Relaxed structures: P63/mmc Al5C3N(0001) on P63/mmc K3As(0001)

3 cells of Al5C3N(0001) on 1 of K3As(0001), with [01-10] along [11-20]; the film is strained by +0.0% and +0.0% in the plane and +0.1% along its normal. The learned potential PET-MAD placed the film on the substrate, for up to three pairs of terminations. DFT then relaxed up to 6 Å on each side of the interface, with the rest of the substrate held and the rest of the film rigid, and the same atoms of each slab alone.

The interface (30 Al, 5 As, 18 C, 15 K and 6 N atoms), relaxed in r2SCAN+rVV10:
74
Lattice="5.7547 0 0 -2.8774 4.9838 0 0 0 60.48" pbc="T T F"
K 0.006 3.327 7.475
K 0.006 0.001 9.233
As 2.871 1.655 9.228
K -0.001 3.322 10.973
K 2.877 1.661 12.658
K 0 0 14.367
As 0 3.322 14.367
K 2.877 1.661 16.076
K 0 3.322 17.743
K 0 0 19.452
As 2.877 1.661 19.452
K 0 3.322 21.161
K 2.877 1.661 22.828
K 0 0 24.537
As 0 3.322 24.537
K 2.877 1.661 26.246
K 0.004 3.331 27.909
As 2.888 1.683 29.631
K 0.012 0.023 29.825
K 0.024 3.354 31.368
N 1.96 0.02 34.224
N -0.907 1.71 34.224
N 1.94 3.366 34.225
Al 3.879 0.055 34.382
Al 1.011 1.686 34.382
Al -1.898 3.355 34.384
Al 1.958 0.029 36.261
Al -0.914 1.704 36.261
Al 1.949 3.363 36.262
C 3.876 0.044 36.561
C 1.003 1.694 36.561
C -1.886 3.358 36.561
Al 3.875 0.04 38.482
Al 1 1.696 38.482
Al -1.884 3.357 38.482
C 1.955 0.034 39.466
C -0.922 1.696 39.466
C 1.955 3.357 39.466
Al 0.037 0.034 40.459
Al 2.914 1.696 40.459
Al 0.037 3.357 40.459
C 0.037 0.036 42.376
C 2.914 1.697 42.376
C 0.037 3.358 42.376
Al 1.956 0.036 42.67
Al -0.921 1.697 42.67
Al 1.956 3.359 42.67
Al 0.037 0.035 44.663
N 1.955 0.035 44.663
N -0.923 1.696 44.663
Al 2.915 1.696 44.663
Al 0.037 3.357 44.663
N 1.955 3.358 44.663
Al 1.956 0.035 46.657
Al -0.921 1.697 46.657
Al 1.956 3.358 46.657
C 0.037 0.035 46.95
C 2.915 1.696 46.95
C 0.037 3.358 46.95
Al 0.037 0.031 48.864
Al 2.914 1.692 48.864
Al 0.037 3.354 48.864
C 1.956 0.032 49.848
C -0.922 1.694 49.848
C 1.956 3.355 49.848
Al 3.876 0.032 50.855
Al 0.998 1.694 50.855
Al -1.879 3.355 50.855
C 3.87 0.032 52.796
C 0.993 1.693 52.796
C -1.884 3.354 52.796
Al 1.952 0.032 53.039
Al -0.925 1.693 53.039
Al 1.952 3.355 53.039

The strained slab of P63/mmc Al5C3N(0001) alone (30 Al, 18 C and 6 N atoms), relaxed in r2SCAN+rVV10:
54
Lattice="5.7547 0 0 -2.8774 4.9838 0 0 0 32" pbc="T T F"
N 1.958 0.039 6.593
N -0.92 1.7 6.593
N 1.958 3.361 6.593
Al 3.876 0.039 6.729
Al 0.999 1.701 6.729
Al -1.878 3.362 6.729
Al 1.958 0.039 8.616
Al -0.919 1.701 8.616
Al 1.958 3.362 8.616
C 3.876 0.039 8.93
C 0.999 1.701 8.93
C -1.878 3.362 8.93
Al 3.876 0.04 10.843
Al 0.999 1.702 10.843
Al -1.878 3.363 10.843
C 1.958 0.041 11.838
C -0.919 1.702 11.838
C 1.958 3.363 11.838
Al 0.04 0.041 12.831
Al 2.917 1.702 12.831
Al 0.04 3.363 12.831
C 0.04 0.042 14.748
C 2.917 1.703 14.748
C 0.04 3.365 14.748
Al 1.959 0.042 15.042
Al -0.918 1.704 15.042
Al 1.959 3.365 15.042
Al 0.04 0.041 17.035
N 1.958 0.042 17.035
N -0.92 1.703 17.035
Al 2.918 1.702 17.035
Al 0.04 3.363 17.035
N 1.958 3.364 17.035
Al 1.96 0.042 19.03
Al -0.918 1.703 19.03
Al 1.959 3.364 19.03
C 0.04 0.042 19.323
C 2.918 1.703 19.323
C 0.04 3.364 19.323
Al 0.04 0.037 21.236
Al 2.917 1.699 21.236
Al 0.04 3.36 21.236
C 1.959 0.039 22.22
C -0.919 1.7 22.22
C 1.959 3.361 22.22
Al 3.879 0.038 23.227
Al 1.001 1.7 23.227
Al -1.876 3.361 23.227
C 3.873 0.038 25.169
C 0.996 1.7 25.169
C -1.881 3.361 25.169
Al 1.955 0.038 25.411
Al -0.922 1.7 25.411
Al 1.955 3.361 25.411

The interface (30 Al, 5 As, 18 C, 15 K and 6 N atoms), relaxed in r2SCAN+rVV10:
74
Lattice="5.7547 0 0 -2.8774 4.9838 0 0 0 60.48" pbc="T T F"
K 0.006 3.327 7.56
K 0.006 0.001 9.317
As 2.871 1.655 9.312
K -0.001 3.322 11.058
K 2.877 1.661 12.742
K 0 0 14.451
As 0 3.322 14.451
K 2.877 1.661 16.16
K 0 3.322 17.827
K 0 0 19.536
As 2.877 1.661 19.536
K 0 3.322 21.245
K 2.877 1.661 22.912
K 0 0 24.621
As 0 3.322 24.621
K 2.877 1.661 26.33
K -0.013 3.33 27.946
As 2.837 1.686 29.738
K 5.713 0.025 29.882
K -0.063 3.361 31.281
Al 3.747 0.089 34.128
Al 0.887 1.704 34.137
Al 3.718 3.372 34.13
C 1.827 0.039 34.362
C 4.719 1.734 34.364
C 1.805 3.391 34.36
Al 1.826 0.048 36.301
Al 4.711 1.728 36.302
Al 1.814 3.389 36.3
C 3.743 0.063 37.301
C 0.868 1.721 37.301
C 3.741 3.382 37.302
Al 5.661 0.06 38.295
Al 2.783 1.722 38.293
Al -0.093 3.384 38.297
C 5.662 0.061 40.211
C 2.784 1.722 40.211
C -0.093 3.383 40.211
Al 3.743 0.061 40.504
Al 0.866 1.722 40.504
Al 3.743 3.384 40.504
N 3.744 0.061 42.497
Al 5.661 0.062 42.497
N 0.866 1.722 42.497
Al 2.784 1.723 42.497
Al -0.094 3.384 42.497
N 3.744 3.384 42.497
Al 3.742 0.061 44.489
Al 0.865 1.722 44.489
Al 3.742 3.384 44.489
C 5.66 0.061 44.783
C 2.783 1.722 44.783
C -0.094 3.383 44.783
Al 5.662 0.061 46.701
Al 2.785 1.723 46.701
Al -0.092 3.384 46.701
C 3.744 0.061 47.694
C 0.866 1.722 47.694
C 3.744 3.383 47.694
Al 1.826 0.061 48.684
Al 4.703 1.722 48.684
Al 1.826 3.384 48.684
C 1.827 0.058 50.595
C 4.705 1.719 50.595
C 1.827 3.38 50.595
Al 3.745 0.058 50.916
Al 0.867 1.719 50.916
Al 3.745 3.38 50.916
Al 1.824 0.058 52.808
Al 4.701 1.719 52.808
Al 1.824 3.38 52.808
N 3.742 0.058 52.946
N 0.865 1.719 52.946
N 3.742 3.38 52.946

The strained slab of P63/mmc Al5C3N(0001) alone (30 Al, 18 C and 6 N atoms), relaxed in r2SCAN+rVV10:
54
Lattice="5.7547 0 0 -2.8774 4.9838 0 0 0 32" pbc="T T F"
Al 3.739 0.063 6.601
Al 0.862 1.725 6.601
Al 3.739 3.386 6.601
C 1.821 0.063 6.829
C 4.699 1.725 6.829
C 1.821 3.386 6.829
Al 1.821 0.064 8.765
Al 4.698 1.726 8.765
Al 1.821 3.387 8.765
C 3.739 0.065 9.766
C 0.862 1.726 9.766
C 3.739 3.387 9.766
Al 5.657 0.065 10.76
Al 2.78 1.726 10.76
Al -0.097 3.388 10.76
C 5.657 0.066 12.676
C 2.78 1.728 12.676
C -0.097 3.389 12.676
Al 3.739 0.067 12.969
Al 0.862 1.728 12.969
Al 3.739 3.389 12.969
N 3.74 0.067 14.962
Al 5.657 0.067 14.962
N 0.862 1.728 14.962
Al 2.78 1.728 14.962
Al -0.098 3.39 14.962
N 3.74 3.389 14.962
Al 3.738 0.067 16.954
Al 0.861 1.728 16.954
Al 3.738 3.389 16.954
C 5.656 0.066 17.248
C 2.779 1.727 17.248
C -0.098 3.389 17.248
Al 5.658 0.067 19.166
Al 2.781 1.728 19.166
Al -0.096 3.389 19.166
C 3.74 0.066 20.159
C 0.862 1.728 20.159
C 3.74 3.389 20.159
Al 1.822 0.067 21.149
Al 4.699 1.728 21.149
Al 1.822 3.389 21.149
C 1.823 0.063 23.06
C 4.701 1.724 23.06
C 1.823 3.386 23.06
Al 3.741 0.063 23.382
Al 0.863 1.725 23.382
Al 3.741 3.386 23.382
Al 1.82 0.063 25.273
Al 4.697 1.725 25.273
Al 1.82 3.386 25.273
N 3.738 0.063 25.412
N 0.861 1.725 25.412
N 3.738 3.386 25.412
